Relaxed structures: Cmcm InI(010) on Fd-3m Si(111)

5 cells of InI(010) on 9 of Si(111), with [101] along [1-21]; the film is strained by +2.8% and −2.1% in the plane and +0.2% along its normal. The learned potential PET-MAD placed the film on the substrate, for up to three pairs of terminations. DFT then relaxed up to 6 Å on each side of the interface, with the rest of the substrate held and the rest of the film rigid, and the same atoms of each slab alone.

The interface (9 H, 40 I, 40 In and 144 Si atoms), relaxed in r2SCAN+rVV10:
233
Lattice="0 6.6516 0 -17.2813 -3.3258 0 0 0 64" pbc="T T F"
H -17.27 -3.32 7.231
H -15.35 0.006 7.231
H -11.509 0.006 7.231
H -7.669 0.006 7.231
H -3.829 0.006 7.231
H -13.43 3.332 7.231
H -9.589 3.332 7.231
H -5.749 3.332 7.231
H -1.909 3.332 7.231
Si -17.273 -3.322 8.725
Si -15.352 0.004 8.725
Si -11.512 0.004 8.725
Si -7.672 0.004 8.725
Si -3.832 0.004 8.725
Si -13.432 3.33 8.725
Si -9.592 3.33 8.725
Si -5.752 3.33 8.725
Si -1.911 3.33 8.725
Si -15.354 -2.215 9.481
Si -11.513 -2.215 9.481
Si -17.274 1.111 9.481
Si -13.433 1.111 9.481
Si -9.593 1.111 9.481
Si -5.753 1.111 9.481
Si -1.912 1.111 9.481
Si -7.673 4.437 9.481
Si -3.833 4.437 9.481
Si -15.352 -2.214 11.83
Si -11.512 -2.214 11.83
Si -17.272 1.112 11.83
Si -13.432 1.112 11.83
Si -9.591 1.112 11.83
Si -5.751 1.112 11.83
Si -1.911 1.112 11.83
Si -7.671 4.438 11.83
Si -3.831 4.438 11.83
Si -17.272 -1.106 12.61
Si -13.431 -1.106 12.61
Si -9.591 -1.106 12.61
Si -5.751 -1.106 12.61
Si -15.352 2.22 12.61
Si -11.511 2.22 12.61
Si -7.671 2.22 12.61
Si -3.831 2.22 12.61
Si -1.911 5.546 12.61
Si -13.441 -1.109 14.956
Si -9.601 -1.109 14.956
Si -5.76 -1.109 14.956
Si -15.361 2.217 14.956
Si -11.521 2.217 14.956
Si -7.681 2.217 14.956
Si -3.84 2.217 14.956
Si 0 2.217 14.956
Si -1.92 5.543 14.956
Si -15.361 0 15.74
Si -11.521 0 15.74
Si -7.681 0 15.74
Si -3.84 0 15.74
Si 0 0 15.74
Si -13.441 3.326 15.74
Si -9.601 3.326 15.74
Si -5.76 3.326 15.74
Si -1.92 3.326 15.74
Si -15.361 0 18.092
Si -11.521 0 18.092
Si -7.681 0 18.092
Si -3.84 0 18.092
Si 0 0 18.092
Si -13.441 3.326 18.092
Si -9.601 3.326 18.092
Si -5.76 3.326 18.092
Si -1.92 3.326 18.092
Si -15.361 -2.217 18.876
Si -11.521 -2.217 18.876
Si -13.441 1.109 18.876
Si -9.601 1.109 18.876
Si -5.76 1.109 18.876
Si -1.92 1.109 18.876
Si -7.681 4.434 18.876
Si -3.84 4.434 18.876
Si 0 4.434 18.876
Si -15.361 -2.217 21.227
Si -11.521 -2.217 21.227
Si -13.441 1.109 21.227
Si -9.601 1.109 21.227
Si -5.76 1.109 21.227
Si -1.92 1.109 21.227
Si -7.681 4.434 21.227
Si -3.84 4.434 21.227
Si 0 4.434 21.227
Si -13.441 -1.109 22.011
Si -9.601 -1.109 22.011
Si -5.76 -1.109 22.011
Si -15.361 2.217 22.011
Si -11.521 2.217 22.011
Si -7.681 2.217 22.011
Si -3.84 2.217 22.011
Si 0 2.217 22.011
Si -1.92 5.543 22.011
Si -13.441 -1.109 24.363
Si -9.601 -1.109 24.363
Si -5.76 -1.109 24.363
Si -15.361 2.217 24.363
Si -11.521 2.217 24.363
Si -7.681 2.217 24.363
Si -3.84 2.217 24.363
Si 0 2.217 24.363
Si -1.92 5.543 24.363
Si -15.361 0 25.147
Si -11.521 0 25.147
Si -7.681 0 25.147
Si -3.84 0 25.147
Si 0 0 25.147
Si -13.441 3.326 25.147
Si -9.601 3.326 25.147
Si -5.76 3.326 25.147
Si -1.92 3.326 25.147
Si -17.277 -3.317 27.487
Si -15.343 -0.021 27.5
Si -11.535 -0.003 27.527
Si -7.692 0.011 27.488
Si -3.844 -0.011 27.5
Si -13.432 3.323 27.526
Si -9.626 3.305 27.5
Si -5.732 3.319 27.502
Si -1.956 3.317 27.501
Si -7.683 4.421 28.169
Si -0.006 4.419 28.168
Si -15.363 -2.233 28.32
Si -11.507 -2.212 28.336
Si -13.462 1.113 28.334
Si -9.606 1.095 28.322
Si -5.765 1.097 28.273
Si -1.923 1.095 28.272
Si -3.843 4.451 28.352
Si -7.668 4.443 30.49
Si -0.028 4.442 30.488
Si -5.722 1.05 30.628
Si -1.973 1.049 30.627
Si -15.315 -2.268 30.703
Si -13.458 1.054 30.708
Si -9.663 1.062 30.707
Si -11.518 4.377 30.711
Si -3.848 4.384 30.742
Si -7.669 2.207 31.203
Si -0.025 2.204 31.198
Si -9.537 -1.182 31.453
Si -13.415 -1.144 31.515
Si -15.441 2.14 31.454
Si -11.565 2.182 31.525
Si -3.848 2.165 31.476
Si -5.812 5.498 31.451
Si -1.883 5.498 31.452
In -7.646 -1.014 33.49
In -0.048 5.635 33.49
I -7.356 2.375 33.837
I -0.334 2.37 33.838
In -14.079 -0.261 34.054
In -10.915 3.062 34.073
In -3.801 2.729 34.163
I -3.87 -0.306 34.684
I -11.068 -0.079 34.844
I -13.945 3.265 34.844
I -7.46 -0.863 36.587
I -0.297 5.802 36.557
I -14.349 -0.353 37.53
I -10.781 2.935 37.555
I -3.959 2.88 37.574
In -3.969 -0.472 37.727
In -10.922 -0.422 37.923
In -14.189 2.956 37.925
In -7.447 2.827 37.992
In -0.388 2.893 37.984
In -16.013 -2.158 40.435
In -12.557 1.168 40.435
In -5.644 1.168 40.435
In -9.101 4.494 40.435
In -2.188 4.494 40.435
I -12.557 -2.158 41.024
I -16.013 1.168 41.024
I -9.101 1.168 41.024
I -2.188 1.168 41.024
I -5.644 4.494 41.024
I -16.013 -2.158 43.648
I -12.557 1.168 43.648
I -5.644 1.168 43.648
I -9.101 4.494 43.648
I -2.188 4.494 43.648
In -12.557 -2.158 44.237
In -16.013 1.168 44.237
In -9.101 1.168 44.237
In -2.188 1.168 44.237
In -5.644 4.494 44.237
In -14.285 -0.495 46.76
In -7.372 -0.495 46.76
In -10.829 2.831 46.76
In -3.916 2.831 46.76
In -0.46 6.157 46.76
I -10.829 -0.495 47.35
I -3.916 -0.495 47.35
I -14.285 2.831 47.35
I -7.372 2.831 47.35
I -0.46 2.831 47.35
I -14.285 -0.495 49.974
I -7.372 -0.495 49.974
I -10.829 2.831 49.974
I -3.916 2.831 49.974
I -0.46 6.157 49.974
In -10.829 -0.495 50.563
In -3.916 -0.495 50.563
In -14.285 2.831 50.563
In -7.372 2.831 50.563
In -0.46 2.831 50.563
In -16.029 -2.167 53.075
In -12.573 1.159 53.075
In -5.66 1.159 53.075
In -9.117 4.484 53.075
In -2.204 4.484 53.075
I -12.558 -2.159 53.653
I -16.014 1.167 53.653
I -9.101 1.167 53.653
I -2.189 1.167 53.653
I -5.645 4.493 53.653
I -16.011 -2.155 56.289
I -12.554 1.171 56.289
I -5.642 1.171 56.289
I -9.098 4.497 56.289
I -2.185 4.497 56.289
In -12.556 -2.16 56.862
In -16.012 1.165 56.862
In -9.1 1.165 56.862
In -2.187 1.165 56.862
In -5.643 4.491 56.862

The strained slab of Cmcm InI(010) alone (40 I and 40 In atoms), relaxed in r2SCAN+rVV10:
80
Lattice="0 6.6516 0 -17.2813 -3.3258 0 0 0 35.84" pbc="T T F"
In -14.299 -0.533 6.561
In -7.386 -0.533 6.561
In -10.842 2.792 6.561
In -3.93 2.792 6.561
In -0.473 6.118 6.561
I -10.842 -0.526 7.13
I -3.929 -0.526 7.13
I -14.298 2.799 7.13
I -7.385 2.799 7.13
I -0.473 2.799 7.13
I -14.298 -0.525 9.764
I -7.385 -0.525 9.764
I -10.841 2.801 9.764
I -3.929 2.801 9.764
I -0.472 6.127 9.764
In -10.841 -0.526 10.342
In -3.928 -0.526 10.342
In -14.297 2.799 10.342
In -7.384 2.799 10.342
In -0.472 2.799 10.342
In -16.025 -2.194 12.852
In -12.569 1.132 12.852
In -5.656 1.132 12.852
In -9.113 4.458 12.852
In -2.2 4.458 12.852
I -12.569 -2.194 13.441
I -16.025 1.132 13.441
I -9.113 1.132 13.441
I -2.2 1.132 13.441
I -5.656 4.458 13.441
I -16.025 -2.194 16.066
I -12.569 1.132 16.066
I -5.656 1.132 16.066
I -9.113 4.458 16.066
I -2.2 4.458 16.066
In -12.569 -2.194 16.655
In -16.025 1.132 16.655
In -9.113 1.132 16.655
In -2.2 1.132 16.655
In -5.656 4.458 16.655
In -14.297 -0.531 19.178
In -7.384 -0.531 19.178
In -10.841 2.795 19.178
In -3.928 2.795 19.178
In -0.472 6.12 19.178
I -10.841 -0.531 19.767
I -3.928 -0.531 19.767
I -14.297 2.795 19.767
I -7.384 2.795 19.767
I -0.472 2.795 19.767
I -14.297 -0.531 22.391
I -7.384 -0.531 22.391
I -10.841 2.795 22.391
I -3.928 2.795 22.391
I -0.472 6.12 22.391
In -10.841 -0.531 22.981
In -3.928 -0.531 22.981
In -14.297 2.795 22.981
In -7.384 2.795 22.981
In -0.472 2.795 22.981
In -16.041 -2.203 25.493
In -12.585 1.123 25.493
In -5.672 1.123 25.493
In -9.129 4.448 25.493
In -2.216 4.448 25.493
I -12.569 -2.195 26.071
I -16.026 1.131 26.071
I -9.113 1.131 26.071
I -2.201 1.131 26.071
I -5.657 4.457 26.071
I -16.023 -2.191 28.707
I -12.566 1.135 28.707
I -5.654 1.135 28.707
I -9.11 4.461 28.707
I -2.197 4.461 28.707
In -12.568 -2.196 29.279
In -16.024 1.13 29.279
In -9.112 1.13 29.279
In -2.199 1.129 29.279
In -5.655 4.455 29.279
